Relaxed point defects in YbBaS2 (R-3m)

Each is one defect in a periodic cell, named by the atoms that it adds and removes. Nearby atoms may have rearranged, and its site needn't be the most stable one. Unless it was free, the lattice is the bulk crystal's, which may come from another functional.

One S vacancy (Ba12S23Yb12, net moment 1.9 μB), relaxed in r2SCAN+rVV10:
47
Lattice="-8.3182 2.4013 -7.0225 -2.0796 -8.4044 -7.0225 10.3978 -22.8121 14.0449" pbc="T T T"
Ba -8.301 -7.215 -10.53
S -6.239 -13.219 -8.497
S -6.246 -6.005 -8.493
Yb -4.159 -12.008 -6.997
Yb -6.24 -8.404 -6.997
Yb -2.08 -8.405 -6.994
Yb -4.14 -4.801 -6.996
Yb -6.228 -1.184 -6.996
S -4.16 -14.438 -5.543
S -2.079 -10.804 -5.485
S -4.157 -7.204 -5.485
S -6.211 -3.586 -5.477
Ba -2.075 -20.405 -3.475
Ba -2.086 -13.209 -3.481
Ba -4.175 -9.614 -3.51
Ba -2.081 -5.983 -3.507
Ba -4.149 -2.396 -3.472
S 0.012 -19.206 -1.472
S -2.082 -15.609 -1.473
S -0.01 -12.001 -1.475
S -0.005 -4.808 -1.471
S -2.077 -1.199 -1.468
Yb 0.003 -21.61 0.029
Yb 0 -14.408 0.028
Yb 1.966 -17.945 0.092
Yb -2.081 -10.937 0.092
Yb 0.116 -7.137 0.091
S 2.074 -27.618 1.542
S 0.005 -24.021 1.541
S 2.103 -20.397 1.484
S -0.023 -16.795 1.55
S 2.087 -13.202 1.538
S -0.027 -9.591 1.479
Ba 2.077 -22.804 3.549
Ba 4.16 -19.21 3.529
Ba 2.087 -15.608 3.548
Ba 2.074 -8.409 3.541
Ba 4.155 -26.416 3.56
S 4.16 -21.607 5.548
S 2.084 -18.01 5.548
S 6.247 -25.209 5.55
S 4.168 -14.399 5.551
Yb 6.222 -20.406 7.05
Yb 4.155 -16.825 7.05
S 6.234 -22.803 8.563
S 6.239 -15.635 8.572
Ba 8.324 -21.618 10.572
